Relaxed structures: amorphous SiO2/HfO2 with an oxide layer of 75% Ca and 25% Tm

Each slab has the added oxide between SiO2 below and HfO2 above. Learned potentials melted, quenched and relaxed it. DFT then relaxed only its middle, for up to 12 steps.

A slab (Ca6Hf24O105Si24Tm2), relaxed in r2SCAN:
161
Lattice="10.5 0 0 0 10.5 0 0 0 29" pbc="T T F"
O 8.869 8.301 5.463
O 10.175 5.834 5.584
O 0.759 0.532 5.72
O 6.502 7.397 5.71
O 6.655 10.052 5.713
O 6.299 2.237 5.849
O 0.396 3.266 5.766
O 8.28 4 5.864
O 0.887 8.255 6.025
Si 7.415 8.677 6.107
Si 10.03 7.358 6.151
Si 9.808 4.388 6.259
O 5.803 4.938 6.262
Si 6.811 3.659 6.456
Si 0.844 1.93 6.571
Si 6.358 0.833 6.694
Si 0.954 9.727 6.706
Si 6.037 6.415 6.905
O 2.39 1.992 7.134
O 4.859 0.7 7.41
O 2.43 9.941 7.374
O 4.779 7.23 7.547
O 7.738 0.859 7.593
O 9.678 7.114 7.714
O 7.6 8.695 7.75
O 10.159 9.803 7.728
Si 3.263 0.778 7.844
O 10.222 1.77 7.771
O 9.866 4.404 7.873
O 6.827 3.411 8.052
O 7.197 6.24 8.064
Si 9.21 0.554 8.24
Si 8.287 7.394 8.482
O 2.878 5.903 8.615
O 4.265 3.652 8.871
Si 3.914 7.117 8.89
O 1.524 3.867 9.212
Si 5.825 3.349 9.306
O 3.026 0.903 9.406
Si 10.437 4.346 9.375
Si 2.968 4.505 9.422
O 3.189 8.279 9.739
O 8.996 0.22 9.807
O 5.927 1.867 9.933
O 8.413 7.994 9.98
O 10.056 5.677 10.128
O 5.008 6.609 10.057
O 9.994 3.081 10.379
O 6.367 4.417 10.386
Si 8.303 9.521 10.692
O 6.702 9.92 10.726
Si 2.729 0.632 10.949
O 3.171 4.814 11.03
Si 5.898 0.796 11.127
Si 5.818 5.745 11.13
Si 2.764 8.254 11.349
O 1.947 9.724 11.343
O 1.746 1.832 11.415
O 4.281 0.438 11.466
Si 0.445 2.827 11.667
O 1.746 6.963 11.668
Ca 9.409 6.86 11.78
O 7.038 6.587 11.912
O 9.148 9.261 12.021
Si 2.21 5.432 12.215
O 0.974 4.3 12.256
O 3.875 8.272 12.489
O 6.372 1.231 12.561
O 5.284 5.189 12.601
O 10.152 2.178 12.894
Ca 0.378 10.478 13.136
Ca 7.917 2.589 13.354
Si 6.651 5.735 13.371
O 7.901 4.798 13.604
Tm 4.718 10.042 13.558
O 2.639 0.538 13.798
O 2.581 5.51 13.764
O 6.59 9.433 14.544
O 6.201 6.614 14.644
Ca 1.232 3.743 14.671
O 4.978 1.077 15.088
O 8.096 1.311 15.166
Ca 3.787 7.012 15.157
O 0.201 0.45 15.281
O 9.447 8.125 15.28
Hf 7.529 8 15.484
O 3.663 9.221 15.499
Hf 3.047 0.779 15.666
Si 9.54 1.387 15.926
O 2.72 2.79 16.027
O 10.018 2.958 16.018
Hf 6.481 0.324 16.193
Tm 0.115 9.118 16.839
O 1.903 7.82 17.087
O 7.323 9.063 17.055
O 9.243 0.586 17.323
O 1.366 5.174 17.261
O 1.913 0.009 17.356
O 8.293 5.186 17.375
O 4.824 7.388 17.421
O 4.801 0.033 17.467
O 6.608 1.885 17.482
O 4.855 4.524 17.696
Hf 2.858 3.772 17.805
Hf 10.053 4.198 17.796
Hf 3.479 8.942 17.794
Hf 6.848 3.89 18.197
O 1.034 2.819 18.426
O 10.324 7.941 18.614
O 8.757 3.011 18.712
O 3.422 2.249 18.915
Hf 1.361 6.699 18.889
Hf 4.686 6.208 19.031
Hf 1.597 1.05 19.129
Hf 8.374 1.127 19.141
Ca 8.425 6.909 19.071
Hf 5.162 1.216 19.151
O 3.161 7.647 19.356
O 3.008 5.115 19.462
O 10.299 5.344 19.472
O 6.571 5.478 19.507
O 10.227 0.266 19.604
O 3.267 10.327 19.581
O 6.759 10.445 19.591
O 6.463 2.683 19.739
O 1.427 1.176 21.23
O 4.931 1.171 21.229
O 8.435 1.175 21.233
O 1.431 6.427 21.242
O 4.933 6.422 21.238
O 8.438 6.424 21.237
O 1.434 3.899 21.437
O 4.931 3.895 21.427
O 8.436 3.898 21.432
O 1.435 9.146 21.429
O 4.936 9.144 21.424
O 8.439 9.147 21.427
Hf 3.184 5.013 21.725
Hf 6.683 5.012 21.718
Hf 10.185 5.016 21.726
Hf 3.185 10.261 21.709
Hf 6.687 10.262 21.712
Hf 10.186 10.266 21.715
Hf 1.432 2.424 22.82
Hf 4.931 2.424 22.815
Hf 8.433 2.426 22.819
Hf 1.436 7.68 22.824
Hf 4.937 7.678 22.819
Hf 8.438 7.678 22.82
O 3.181 1.13 23.18
O 6.683 1.131 23.185
O 10.183 1.133 23.19
O 6.68 3.572 23.242
O 3.185 6.385 23.196
O 6.688 6.382 23.19
O 10.185 6.385 23.2
O 3.188 8.827 23.243
O 6.687 8.824 23.241
O 10.187 8.829 23.247
O 3.185 3.572 23.252
O 10.182 3.575 23.252

A slab (Ca6Hf24O105Si24Tm2), relaxed in r2SCAN:
161
Lattice="10.5 0 0 0 10.5 0 0 0 29" pbc="T T F"
O 4.819 0.511 5.354
O 2.461 5.691 5.518
O 5.513 8.206 5.506
O 1.726 8.403 5.621
O 7.354 10.024 5.622
O 10.147 10.12 5.595
O 2.208 0.648 5.683
O 3.628 3.132 5.709
O 5.112 5.533 5.695
O 7.657 6.452 5.66
O 10.402 6.494 5.888
Si 5.764 9.775 5.95
Si 3.611 1.467 6.031
Si 3.704 4.766 6.121
Si 6.106 6.777 6.098
Si 1.202 9.896 6.101
Si 1.471 6.856 6.156
Si 8.765 9.824 6.439
Si 8.962 6.721 6.63
O 8.879 8.307 7.035
O 8.666 0.412 7.629
O 3.866 1.414 7.631
O 5.441 9.821 7.557
O 3.632 4.993 7.742
O 6.324 6.992 7.704
O 1.096 9.805 7.705
O 8.414 3.063 7.777
O 1.766 6.825 7.765
O 8.94 5.704 7.91
Si 5.03 0.634 8.448
Si 7.987 1.631 8.426
O 6.371 1.542 8.498
Si 3.048 6.274 8.586
Si 8.961 4.293 8.707
O 4.09 7.516 8.785
O 0.86 1.363 8.993
O 0.04 3.918 9.067
Si 5.653 7.158 9.162
Si 0.87 10.251 9.252
Si 0.872 2.738 9.746
O 2.413 3.238 9.819
O 8.633 1.671 9.916
O 9.905 9.896 9.914
O 4.786 0.187 9.969
O 8.269 4.66 10.122
O 5.953 5.83 10.056
O 2.759 5.798 10.152
O 5.983 8.318 10.198
O 1.998 9.649 10.17
Si 8.908 0.32 10.839
Si 5.875 9.803 10.784
O 7.386 10.221 10.81
Si 2.939 4.299 10.883
Si 7.141 5.303 11.089
O 0.347 2.607 11.273
O 4.41 3.908 11.318
Ca 2.187 7.928 11.328
O 6.76 4.05 12.064
O 7.566 6.507 12.104
O 9.353 0.44 12.34
O 2.087 4.311 12.271
O 5.297 9.72 12.304
Si 5.345 3.449 12.57
Si 0.649 3.512 12.567
O 5.397 1.831 12.732
O 0.386 7.661 12.726
O 10.197 4.735 13.021
Si 4.9 0.444 13.403
Tm 9.173 6.59 13.528
O 2.847 7.349 13.516
Ca 6.325 8.188 13.735
O 3.411 0.273 13.831
O 0.579 2.627 13.904
O 4.921 4.126 13.964
Si 1.329 7.653 14.047
Ca 10.453 0.371 14.143
O 5.952 10.472 14.626
Tm 3.441 5.598 14.737
O 8.349 8.318 14.77
O 1.151 9.001 14.884
O 0.816 6.403 15.026
O 8.746 5.241 15.128
O 5.386 6.777 15.136
Hf 0.049 4.28 15.151
O 2.15 3.987 15.477
Ca 6.626 4.763 15.594
Ca 3.013 9.751 15.773
Si 8.786 8.786 16.264
O 9.645 10.194 16.336
O 4.257 1.292 16.393
O 9.933 2.96 16.421
O 2.938 6.974 16.509
Hf 5.905 0.214 16.623
O 4.444 4.756 16.597
Hf 3.416 3.071 16.699
O 9.626 7.621 17.006
O 4.842 9.052 16.992
Hf 4.895 7.024 17.126
O 7.448 9.148 17.223
Hf 1.022 7.106 17.296
O 6.892 1.723 17.481
O 0.824 5.127 17.608
O 6.573 5.876 17.621
O 1.56 1.763 17.728
O 1.714 9.181 17.681
Hf 0.155 0.045 18.132
Hf 0.035 3.357 18.259
O 3.653 3.228 18.656
O 9.519 1.577 18.87
O 8.756 4.042 18.927
O 4.107 7.292 19.032
O 9.518 9.298 19.147
O 3.876 0.091 19.299
Hf 7.619 2.046 19.26
Ca 2.776 5.289 19.305
Hf 7.301 5.29 19.324
Hf 7.675 8.979 19.349
O 1.423 7.226 19.398
Hf 2.874 8.845 19.383
Hf 2.721 1.677 19.473
O 6.808 0.197 19.804
O 1.319 0.106 19.886
O 1.286 3.453 19.892
O 6.375 3.625 19.868
O 6.902 7.209 19.896
O 2.529 1.88 21.5
O 7.781 1.881 21.518
O 2.524 5.379 21.499
O 7.777 5.384 21.517
O 2.53 8.893 21.501
O 7.785 8.89 21.518
O -0.001 1.88 21.704
O 5.255 1.883 21.71
O 5.251 5.384 21.704
O 10.496 5.379 21.701
O 0.002 8.882 21.706
O 5.256 8.885 21.709
Hf 1.117 0.132 21.986
Hf 6.371 0.134 22.003
Hf 1.113 3.63 21.984
Hf 6.367 3.633 22
Hf 1.111 7.131 21.982
Hf 6.366 7.133 22.001
Hf 3.776 1.882 23.091
Hf 9.033 1.878 23.101
Hf 3.775 5.382 23.088
Hf 9.031 5.378 23.1
Hf 3.779 8.885 23.089
Hf 9.036 8.88 23.101
O 2.485 0.137 23.462
O 4.925 0.132 23.523
O 7.739 0.133 23.479
O 10.183 0.13 23.521
O 2.482 3.634 23.457
O 4.921 3.635 23.518
O 7.735 3.632 23.474
O 10.178 3.629 23.518
O 2.482 7.134 23.451
O 4.921 7.133 23.519
O 7.736 7.133 23.474
O 10.178 7.127 23.516

A slab (Ca6Hf24O105Si24Tm2), relaxed in r2SCAN:
161
Lattice="10.5 0 0 0 10.5 0 0 0 29" pbc="T T F"
O 3.032 5.545 5.413
O 1.016 7.548 5.447
O 3.666 2.724 5.49
O 10.329 9.98 5.638
O 8.821 7.913 5.714
O 6.169 8.656 5.838
O 4.324 0.111 5.874
O 1.853 0.997 6.021
O 9.912 2.078 6.134
O 6.963 6.157 6.078
Si 2.386 6.914 6.095
O 3.54 8.05 6.075
Si 10.304 8.427 6.116
Si 3.625 4.202 6.179
Si 3.38 1.358 6.341
Si 7.364 7.682 6.381
Si 4.714 9.126 6.419
Si 0.332 0.782 6.457
O 5.187 4.408 6.547
O 7.902 3.769 6.566
O 10.488 4.592 6.858
Si 6.7 4.818 6.924
Si 9.413 3.357 7.002
O 2.556 3.998 7.403
O 1.871 6.428 7.579
O 10.494 8.426 7.746
Si 1.29 4.928 7.814
O 3.558 1.579 7.948
O 7.48 7.823 7.981
O 4.841 9.188 8.02
O 0.295 0.471 8.06
O 6.757 5.049 8.535
O 9.469 2.91 8.562
Si 10.331 9.633 8.836
O 4.723 3.605 9.162
Si 4.182 2.114 9.317
O 0.901 4.524 9.326
O 8.806 9.637 9.384
Si 5.033 9.872 9.441
Si 7.711 8.391 9.536
O 5.329 0.944 9.584
Si 5.83 4.616 9.801
Si 10.3 3.425 9.876
O 6.266 9.048 10.104
O 0.856 9.358 10.063
O 3.679 9.418 10.264
O 3.085 2.039 10.469
O 5.199 5.838 10.55
O 0.212 2.157 10.7
O 6.729 3.69 10.844
O 9.288 4.376 10.781
O 8.149 7.563 10.838
Si 2.197 9.394 10.945
Ca 4.72 7.54 11.595
Si 8.082 3.862 11.673
O 2.301 7.987 11.757
O 2.009 0.145 11.936
Si 2.988 1.538 12.008
Ca 10.172 0.784 12.213
O 4.403 1.058 12.533
O 8.493 2.462 12.555
O 2.143 2.547 12.899
Tm 8.166 7.969 12.98
O 7.895 4.671 13.118
Ca 6.274 0.601 13.326
Si 1.89 7.499 13.284
O 6.078 8.08 13.339
O 0.997 6.224 13.365
O 8.373 10.023 13.372
O 1.014 8.757 13.906
Si 8.351 3.342 14.018
O 3.365 7.417 13.992
O 0.426 0.754 14.615
O 7.241 2.505 14.839
Tm 1.511 2.667 14.807
O 9.745 3.535 14.839
O 8.666 6.771 14.846
Hf 5.02 7.803 15.023
Si 0.842 9.784 15.14
O 4.949 10.011 15.084
Ca 0.214 5.731 15.288
Ca 8.675 0.628 15.469
O 6.057 5.984 15.458
O 3.344 1.791 15.67
O 2.125 4.418 15.766
O 2.393 9.791 15.848
Si 3.775 0.288 15.877
Si 7.483 6.656 15.918
O 10.06 9.338 16.03
O 6.863 8.209 16.07
Ca 6.188 3.845 16.796
O 4.351 8.111 17.096
O 7.981 5.743 17.248
O 4.266 0.127 17.496
O 7.786 0.11 17.517
O 0.738 2.68 17.524
O 8.089 2.792 17.514
Hf 2.42 4.068 17.659
O 4.284 4.881 17.655
O 0.679 5.272 17.698
O 1.013 7.924 17.677
Hf 6.215 9.11 17.856
O 0.999 10.438 17.894
Hf 2.661 9.058 18.026
Hf 9.64 3.819 18.07
Hf 9.811 9.114 18.111
O 8.004 8.242 18.18
O 5.96 2.361 18.837
O 2.799 2.388 18.943
Hf 7.793 1.396 19.057
Hf 0.931 1.361 19.191
Hf 4.475 6.184 19.165
Hf 0.986 6.557 19.231
O 5.935 7.607 19.16
Hf 4.419 1.258 19.265
Hf 7.866 6.557 19.263
O 2.851 7.561 19.343
O 9.647 2.426 19.502
O 9.806 7.609 19.548
O 2.549 5.071 19.614
O 9.45 5.101 19.636
O 6.113 10.37 19.586
O 9.604 10.437 19.633
O 6.235 5.187 19.677
O 2.753 10.333 19.682
O 0.889 1.026 21.312
O 4.396 1.028 21.307
O 7.899 1.022 21.316
O 0.886 6.274 21.313
O 4.395 6.273 21.309
O 7.891 6.273 21.312
O 0.89 3.749 21.501
O 7.89 3.745 21.502
O 4.393 3.752 21.502
O 0.894 9.002 21.504
O 4.398 9.003 21.492
O 7.9 8.998 21.504
Hf 2.64 4.87 21.794
Hf 6.144 4.87 21.796
Hf 9.639 4.868 21.794
Hf 2.647 10.121 21.79
Hf 6.15 10.121 21.791
Hf 9.647 10.121 21.802
Hf 0.892 2.285 22.893
Hf 4.394 2.286 22.891
Hf 7.892 2.284 22.897
Hf 0.891 7.535 22.893
Hf 4.394 7.538 22.886
Hf 7.893 7.533 22.894
O 2.648 0.997 23.258
O 6.144 0.997 23.26
O 9.647 0.996 23.273
O 2.641 3.438 23.321
O 6.142 3.438 23.326
O 9.64 3.437 23.322
O 2.642 6.249 23.259
O 6.144 6.247 23.265
O 9.641 6.244 23.265
O 2.647 8.688 23.315
O 6.142 8.689 23.316
O 9.644 8.686 23.329

A slab (Ca6Hf24O105Si24Tm2), relaxed in r2SCAN:
161
Lattice="10.5 0 0 0 10.5 0 0 0 29" pbc="T T F"
O 9.397 2.346 5.36
O 0.727 4.237 5.394
O 8.346 4.826 5.367
O 1.41 1.772 5.83
Si 9.644 3.925 5.762
O 10.32 10.194 5.851
O 3.377 3.662 6.038
O 6.551 6.678 5.974
Si 10.37 1.303 6.146
Si 1.814 3.294 6.24
O 2.364 9.515 6.355
Si 7.235 5.285 6.484
O 6.019 4.172 6.629
O 4.699 8.564 6.579
Si 0.819 9.331 6.806
O 4.219 6.012 6.899
Si 4.443 4.417 7.021
Si 5.361 7.169 6.966
O 0.429 7.787 7.134
O 9.6 4.135 7.349
Si 3.451 9.07 7.483
O 9.992 1.498 7.728
O 1.483 3.366 7.838
O 7.773 5.666 7.993
O 2.749 7.837 8.321
O 0.869 9.965 8.306
O 4.112 3.984 8.546
Si 0.24 4.218 8.468
Si 1.226 7.245 8.483
O 5.928 7.349 8.494
O 4.053 10.207 8.486
O 0.948 5.666 8.579
Si 10.428 0.563 8.981
Si 7.259 6.7 9.127
O 8.182 8.01 9.383
O 9.045 10.453 9.615
Si 4.902 0.198 9.787
O 5.002 1.836 9.834
O 6.417 10.08 9.795
O 10.487 3.631 9.908
Si 4.164 3.229 9.959
O 0.703 7.706 9.964
Si 7.884 9.438 10.121
O 0.639 1.227 10.277
O 2.647 2.858 10.331
O 7.039 5.856 10.47
Si 1.113 2.726 10.657
O 3.992 10.202 11.04
O 4.662 4.279 11.082
Si 0.854 7.329 11.529
O 8.446 3.887 11.722
O 7.985 9.129 11.716
O 0.544 5.749 11.84
Si 7.647 5.252 11.863
O 2.322 7.701 12.037
O 0.909 3.172 12.199
O 10.347 8.229 12.413
Si 4.801 4.782 12.631
O 8.37 6.547 12.559
Si 4.278 10.309 12.629
Si 8.748 8.116 12.764
O 5.71 0.432 12.877
Tm 9.216 2.267 12.934
O 6.411 4.932 12.907
Si 0.645 4.612 12.99
O 4.114 6.191 13.031
O 4.245 8.835 13.339
O 3.147 0.765 13.424
Si 3.233 7.517 13.369
O 0.393 0.922 13.592
O 4.288 3.649 13.625
O 9.884 4.071 13.94
Tm 5.609 2.056 14.223
O 1.66 4.987 14.158
Si 1.784 1.107 14.339
O 7.724 2.036 14.29
O 8.633 8.609 14.27
O 2.509 7.685 14.789
Ca 0.245 9.018 15.216
O 1.904 2.465 15.278
Ca 7.614 10.283 15.338
Ca 7.484 4.574 15.483
O 1.945 0.068 15.621
Ca 3.928 4.612 15.703
O 5.774 6.151 15.722
Ca 3.867 9.414 15.725
O 5.402 0.614 15.838
Hf 0.556 4.199 15.781
O 5.771 3.236 16.045
O 9.617 0.254 16.181
O 9.553 5.472 16.317
O 1.93 4.903 16.87
Hf 2.125 1.445 17.296
O 0.301 2.821 17.404
Hf 5.836 1.798 17.451
O 7.83 2.799 17.544
Hf 5.789 6.795 17.509
O 0.244 7.938 17.511
O 4.234 8.121 17.491
O 7.531 8.091 17.501
O 7.382 0.359 17.589
O 3.795 2.645 17.576
Hf 9.29 1.213 17.824
O 3.364 0.042 17.871
Hf 9.079 6.718 17.87
Ca 2.372 6.772 17.874
O 4.425 5.436 18.09
O 7.295 5.529 18.079
O 0.765 0.396 18.346
O 9.542 5.175 19.119
Hf 7.324 9.421 19.123
Hf 0.621 3.923 19.218
Hf 3.795 3.918 19.169
Hf 7.755 3.925 19.169
Hf 0.322 9.148 19.186
Hf 4.117 9.27 19.183
O 5.641 0.075 19.291
O 5.8 3.045 19.423
O 9.108 10.346 19.362
O 2.151 5.152 19.5
O 2.172 2.546 19.572
O 5.772 7.938 19.618
O 2.217 8.315 19.601
O 9.333 2.646 19.674
O 9.2 7.84 19.651
O 0.48 3.843 21.286
O 3.986 3.839 21.284
O 7.487 3.841 21.285
O 0.479 9.094 21.298
O 3.986 9.091 21.296
O 7.487 9.093 21.297
O 0.487 1.314 21.485
O 3.988 1.312 21.481
O 7.489 1.312 21.485
O 0.489 6.567 21.492
O 3.989 6.565 21.488
O 7.49 6.566 21.489
Hf 2.238 2.428 21.767
Hf 5.74 2.427 21.767
Hf 9.237 2.43 21.77
Hf 2.238 7.68 21.781
Hf 5.74 7.679 21.781
Hf 9.238 7.683 21.784
Hf 0.488 5.091 22.873
Hf 3.989 5.09 22.87
Hf 7.489 5.09 22.872
Hf 0.487 10.347 22.88
Hf 3.988 10.346 22.876
Hf 7.488 10.345 22.879
O 2.237 3.797 23.238
O 5.738 3.796 23.239
O 9.236 3.798 23.245
O 2.239 0.993 23.298
O 5.737 0.993 23.299
O 9.238 0.994 23.301
O 2.242 6.238 23.304
O 5.739 6.237 23.303
O 9.24 6.239 23.305
O 5.737 9.05 23.253
O 2.235 9.051 23.251
O 9.235 9.051 23.259

A slab (Ca6Hf24O105Si24Tm2), relaxed in r2SCAN:
161
Lattice="10.5 0 0 0 10.5 0 0 0 29" pbc="T T F"
O 9.19 0.723 5.323
O 6.332 1.3 5.302
O 3.861 0.31 5.465
O 1.359 10.039 5.549
O 3.289 8.157 5.729
O 3.444 5.372 5.882
Si 7.74 1.018 6.076
Si 2.856 9.693 6.111
Si 10.483 0.13 6.194
Si 4.929 1.329 6.156
O 4.402 2.863 6.236
Si 3.821 6.833 6.508
O 5.456 6.79 6.525
Si 3.469 4.04 6.831
O 7.414 4.981 6.795
O 1.947 3.514 6.881
O 8.003 7.577 6.891
O 7.447 10.14 6.858
O 9.841 3.925 7.029
O 0.426 1.409 7.064
O 7.867 2.301 7.063
O 9.927 9.384 7.067
Si 6.879 6.454 7.22
Si 0.567 2.962 7.455
Si 8.284 3.799 7.491
Si 8.409 9.022 7.496
O 5.157 0.792 7.689
O 3.045 9.826 7.742
O 3.082 6.84 7.986
O 3.98 4.497 8.336
O 5.314 8.679 8.509
Si 4.472 10.071 8.515
O 6.716 6.516 8.839
O 0.556 2.949 9.073
O 8.104 3.951 9.083
O 8.279 9.181 9.088
Si 3.37 5.751 9.155
O 0.232 10.284 9.32
Si 5.724 7.527 9.659
O 8.481 1.341 9.798
Si 9.176 10.379 9.844
O 2.896 2.337 9.865
O 2.114 5.038 9.931
O 4.126 10.488 10.025
Si 1.717 3.437 10.114
O 4.377 6.617 10.1
Si 7.922 2.817 10.265
Si 3.227 1.063 10.819
O 6.425 2.55 10.805
Si 0.81 9.752 10.773
O 6.337 7.999 11.036
O 1.235 8.27 10.964
O 1.856 0.369 11.371
O 9.715 10.121 11.413
O 1.197 3.236 11.626
O 8.797 3.319 11.558
O 4.542 4.258 11.595
Si 5.235 2.901 11.881
O 4.152 1.626 12.023
O 9.101 5.976 12.237
Ca 4.283 6.26 12.507
Ca 0.795 6.868 12.538
Si 8.965 4.47 12.748
Tm 7.534 7.447 12.71
Ca 9.965 1.486 12.98
Si 1.411 3.794 13.19
O 2.16 5.19 13.201
O 5.76 2.739 13.439
O 10.292 3.98 13.548
O 3.578 8.02 13.69
O 7.771 4.318 13.809
O 6.076 6.61 13.765
O 8.923 8.688 13.759
O 1.776 2.513 14.083
O 8.048 1.714 14.241
O 1.076 8.416 14.204
Si 7.074 2.974 14.408
Ca 3.941 1.836 14.61
O 10.315 0.189 14.736
Si 2.653 8.828 14.693
Si 10.167 9.059 14.711
O 2.761 10.44 14.789
Ca 5.028 7.311 15.602
Ca 7.942 10.354 15.634
O 6.446 3.153 15.879
Tm 1.343 1.126 16.041
O 2.931 8.249 16.177
O 9.771 8.647 16.188
O 6.345 9 16.197
O 3.015 2.359 16.628
O 4.644 4.88 17.62
O 0.313 1.973 17.711
O 1.288 10.104 17.68
Hf 6.452 3.802 17.833
O 8.276 4.857 17.77
O 8.198 10.147 17.867
O 4.749 7.541 17.968
O 4.526 10.065 17.968
O 1.18 4.49 18.078
O 1.103 7.484 18.109
O 8.1 7.623 18.083
Hf 3.124 3.607 18.18
Hf 2.874 8.74 18.184
Hf 9.892 8.689 18.205
Hf 6.37 8.948 18.162
O 7.892 2.439 18.439
Hf 9.793 3.614 18.426
O 5.063 2.545 18.703
Hf 1.078 0.896 19.397
Hf 4.449 0.812 19.502
Hf 8.28 0.816 19.494
Hf 1.199 6.065 19.517
Hf 4.705 6.202 19.461
Hf 8.136 6.215 19.479
O 6.412 5.005 19.569
O 6.385 0.078 19.695
O 3.027 5.046 19.721
O 9.985 10.174 19.679
O 2.721 2.27 19.753
O 9.868 5.023 19.837
O 2.726 10.209 19.755
O 2.944 7.54 19.913
O 9.921 2.278 20.016
O 9.853 7.514 19.962
O 6.37 7.598 19.975
O 1.126 1.18 21.603
O 4.622 1.181 21.605
O 8.125 1.18 21.604
O 1.126 6.431 21.608
O 4.623 6.43 21.609
O 8.122 6.432 21.608
O 1.123 3.702 21.796
O 4.624 3.702 21.801
O 8.124 3.702 21.799
O 1.123 8.951 21.799
O 4.627 8.954 21.798
O 8.123 8.952 21.802
Hf 2.873 2.584 22.089
Hf 6.373 2.585 22.089
Hf 9.874 2.584 22.089
Hf 2.875 7.834 22.092
Hf 6.372 7.833 22.095
Hf 9.874 7.834 22.093
Hf 1.124 5.168 23.187
Hf 4.623 5.168 23.19
Hf 8.124 5.168 23.188
Hf 1.124 10.419 23.185
Hf 4.625 10.419 23.186
Hf 8.124 10.418 23.187
O 2.872 1.208 23.561
O 6.375 1.202 23.556
O 9.873 1.204 23.558
O 2.871 4.017 23.616
O 6.375 4.013 23.618
O 9.874 4.015 23.616
O 2.873 6.458 23.564
O 6.371 6.453 23.564
O 9.874 6.455 23.562
O 2.875 9.268 23.614
O 6.373 9.262 23.623
O 9.874 9.264 23.619

A slab (Ca6Hf24O105Si24Tm2), relaxed in r2SCAN:
161
Lattice="10.5 0 0 0 10.5 0 0 0 29" pbc="T T F"
O 3.067 4.83 5.36
O 4.667 7.1 5.428
O 5.625 4.54 5.48
O 2.52 8.545 5.555
O 5.421 1.825 5.74
O 1.335 2.779 5.769
O 0.708 10.421 5.812
Si 4.436 5.567 5.874
O 0.04 7.7 5.889
O 4.965 9.688 5.872
O 9.241 5.176 6
O 7.597 3.036 6.239
Si 4.02 8.399 6.164
O 3.071 0.876 6.261
Si 5.995 3.208 6.344
Si 1.106 8.886 6.272
Si 1.522 1.25 6.375
Si 2.011 4.146 6.402
Si 4.64 0.647 6.506
Si 10.241 6.297 6.667
O 1.077 5.396 6.856
Si 8.636 4.002 6.969
O 4.352 5.691 7.494
O 9.753 3.099 7.71
O 2.792 3.655 7.755
O 3.855 8.33 7.794
O 1.115 1.322 7.92
O 5.402 3.393 7.869
O 1.316 8.785 7.899
O 5.012 0.699 8.09
O 7.817 4.798 8.126
O 9.558 6.74 8.087
Si 4.153 4.334 8.353
Si 10.461 2.067 8.728
Si 2.661 8.774 8.816
Si 8.626 5.834 9.055
O 9.384 1.058 9.349
Si 4.221 0.723 9.512
O 2.984 10.123 9.598
O 3.458 2.13 9.824
O 3.889 4.997 9.81
O 7.621 6.89 9.798
O 2.503 7.522 9.86
O 0.816 2.611 10.03
O 9.475 5.112 10.234
O 8.618 9.319 10.225
Si 3.587 6.45 10.495
O 5.269 0.358 10.642
O 4.955 7.269 10.675
Si 9.161 0.256 10.752
Si 2.191 2.333 10.866
Si 8.086 7.978 10.922
O 8.053 1.137 11.596
O 10.313 0.075 11.833
O 2.424 3.642 11.777
Si 9.544 5.601 11.813
O 9.231 7.219 11.795
O 6.888 8.473 11.911
O 2.3 1.203 12.018
O 5.837 3.122 12.036
O 2.991 6.156 11.973
Hf 6.186 1.284 12.096
Si 5.39 7.857 12.143
Ca 1.779 9.493 12.216
O 0.538 5.418 12.362
Si 2.058 4.98 12.594
O 8.476 4.817 12.7
O 4.325 8.906 12.728
Tm 6.499 4.697 13.228
O 5.521 6.577 13.164
Ca 9.428 1.421 13.707
O 1.333 7.936 13.7
Tm 2.223 2.164 14.036
O 0.297 3.112 13.982
O 6.702 1.08 14.068
O 2.512 4.626 14.096
Ca 3.773 7.566 14.457
O 1.006 0.421 14.698
O 4.234 1.888 14.767
O 6.077 3.635 15.043
Si 5.805 2.021 15.123
Si 0.838 7.388 15.106
O 10.098 6.314 15.408
Hf 0.298 4.215 15.64
O 2.165 6.761 15.801
Ca 3.859 4.38 15.921
O 5.436 7.935 15.921
Ca 7 9.632 15.854
O 0.322 8.674 16.039
Si 0.275 10.299 15.997
O 9.21 0.323 16.056
O 1.883 3.05 16.265
O 9.364 3.156 16.297
O 6.314 1.323 16.518
O 7.839 8.091 17.21
O 0.848 0.376 17.443
O 0.492 5.408 17.618
O 4.258 5.861 17.646
Hf 9.279 6.776 17.633
Hf 5.961 7.143 17.634
O 7.517 5.617 17.705
Hf 9.271 1.747 17.791
O 4.149 3.196 17.767
O 3.91 0.711 17.872
Ca 2.219 7.096 17.962
Hf 2.328 2.025 18.087
Hf 5.661 1.944 18.381
O 7.692 2.709 18.52
O 0.258 2.782 18.574
O 10.291 8.077 18.713
O 5.199 8.552 18.714
O 2.338 8.831 19.19
Hf 4.086 4.696 19.34
Hf 0.694 4.555 19.429
Hf 7.38 4.578 19.421
Hf 0.557 9.796 19.406
Hf 3.998 9.896 19.404
O 9.471 0.588 19.506
O 2.439 3.438 19.504
O 5.669 3.463 19.73
O 9.275 5.554 19.676
O 2.146 0.77 19.82
O 2.285 5.874 19.828
O 5.852 5.96 19.781
O 5.637 0.686 19.853
O 0.524 4.735 21.489
O 4.021 4.734 21.491
O 7.521 4.735 21.489
O 0.522 9.986 21.488
O 4.021 9.984 21.489
O 7.522 9.985 21.486
O 0.524 2.013 21.682
O 4.023 2.012 21.683
O 7.522 2.011 21.682
O 0.523 7.262 21.683
O 4.023 7.26 21.686
O 7.524 7.261 21.682
Hf 2.272 0.899 21.973
Hf 5.772 0.898 21.971
Hf 9.273 0.899 21.971
Hf 2.272 6.148 21.974
Hf 5.772 6.147 21.974
Hf 9.273 6.148 21.973
Hf 0.523 3.484 23.072
Hf 4.023 3.483 23.073
Hf 7.523 3.483 23.072
Hf 0.523 8.735 23.072
Hf 4.024 8.734 23.073
Hf 7.523 8.734 23.07
O 2.27 4.779 23.449
O 5.772 4.779 23.448
O 9.272 4.777 23.445
O 2.271 10.029 23.446
O 5.773 10.029 23.445
O 9.271 10.028 23.443
O 2.274 2.336 23.497
O 5.773 2.338 23.497
O 9.272 2.336 23.496
O 2.273 7.587 23.498
O 5.774 7.589 23.496
O 9.273 7.587 23.497
